Relaxed crystal structures

CsCaI2Cl (P4/mmm), relaxed in r2SCAN+rVV10:
{"group": "P4/mmm", "cell": {"a": 6.184, "c": 5.299}, "sites": [["Cs", "1a", 0, 0, 0], ["Ca", "1d", 0.5, 0.5, 0.5], ["I", "2e", 0, 0.5, 0.5], ["Cl", "1c", 0.5, 0.5, 0]]}

CsSrCl3 (Pm-3m), relaxed in PBE0:
{"group": "Pm-3m", "cell": {"a": 5.694}, "sites": [["Cs", "1a", 0, 0, 0], ["Sr", "1b", 0.5, 0.5, 0.5], ["Cl", "3c", 0, 0.5, 0.5]]}

CsCaBr2Cl (P4/mmm), relaxed in r2SCAN+rVV10:
{"group": "P4/mmm", "cell": {"a": 5.677, "c": 5.342}, "sites": [["Cs", "1a", 0, 0, 0], ["Ca", "1d", 0.5, 0.5, 0.5], ["Br", "2e", 0, 0.5, 0.5], ["Cl", "1c", 0.5, 0.5, 0]]}

CsCaBr2Cl (I4/mmm), relaxed in r2SCAN+rVV10:
{"group": "I4/mmm", "cell": {"a": 11.359, "c": 10.629}, "sites": [["Cs", "2a", 0, 0, 0], ["Cs", "2b", 0, 0, 0.5], ["Cs", "4c", 0, 0.5, 0], ["Ca", "8f", 0.25, 0.25, 0.25], ["Cl", "8h", 0.2718, 0.2718, 0], ["Br", "16n", 0, 0.2507, 0.2292]]}

Cs2SrCaBr6 (I4/m), relaxed in r2SCAN+rVV10:
{"group": "I4/m", "cell": {"a": 8.023, "c": 11.774}, "sites": [["Cs", "4d", 0, 0.5, 0.25], ["Ca", "2a", 0, 0, 0], ["Sr", "2b", 0, 0, 0.5], ["Br", "4e", 0, 0, 0.2446], ["Br", "8h", 0.3019, 0.186, 0]]}

CsSrBrCl2 (P4/mbm), relaxed in r2SCAN+rVV10:
{"group": "P4/mbm", "cell": {"a": 8.02, "c": 11.366}, "sites": [["Cs", "4f", 0, 0.5, 0.2296], ["Sr", "2a", 0, 0, 0], ["Sr", "2b", 0, 0, 0.5], ["Cl", "4e", 0, 0, 0.2486], ["Cl", "4g", 0.274, 0.774, 0], ["Br", "4h", 0.1723, 0.6723, 0.5]]}

CsSrBr2Cl (P42/mcm), relaxed in r2SCAN+rVV10:
{"group": "P4_2/mcm", "cell": {"a": 7.933, "c": 12.067}, "sites": [["Cs", "2b", 0, 0, 0.25], ["Cs", "2d", 0.5, 0.5, 0.25], ["Sr", "4f", 0, 0.5, 0], ["Br", "4e", 0, 0.5, 0.25], ["Cl", "4i", 0.1832, 0.1832, 0], ["Br", "4j", 0.3249, 0.3249, 0.5]]}

CsSrBrCl2 (P42/mcm), relaxed in r2SCAN+rVV10:
{"group": "P4_2/mcm", "cell": {"a": 8.021, "c": 11.427}, "sites": [["Cs", "2b", 0, 0, 0.25], ["Cs", "2d", 0.5, 0.5, 0.25], ["Sr", "4f", 0, 0.5, 0], ["Cl", "4e", 0, 0.5, 0.25], ["Cl", "4i", 0.1932, 0.1932, 0], ["Br", "4j", 0.3126, 0.3126, 0.5]]}

Cs2SrCaBr6 (C2/m), relaxed in r2SCAN+rVV10:
{"group": "C2/m", "cell": {"a": 14.577, "b": 4.398, "c": 11.372, "beta": 89.9}, "sites": [["Cs", "4i", 0.2526, 0, 0.2452], ["Ca", "2a", 0, 0, 0], ["Sr", "2c", 0, 0, 0.5], ["Br", "4i", 0.95, 0, 0.2432], ["Br", "4i", 0.6295, 0, 0.0415], ["Br", "4i", 0.6393, 0, 0.4576]]}

Cs2SrCaBr6 (P21/c), relaxed in r2SCAN+rVV10:
{"group": "P2_1/n", "cell": {"a": 8.02, "b": 8.176, "c": 11.565, "beta": 90.09}, "sites": [["Cs", "4e", 0.9879, 0.0477, 0.2503], ["Ca", "2b", 0.5, 0, 0], ["Sr", "2c", 0, 0.5, 0], ["Br", "4e", 0.0569, 0.4961, 0.2558], ["Br", "4e", 0.6985, 0.2883, 0.0296], ["Br", "4e", 0.7105, 0.2999, 0.4703]]}
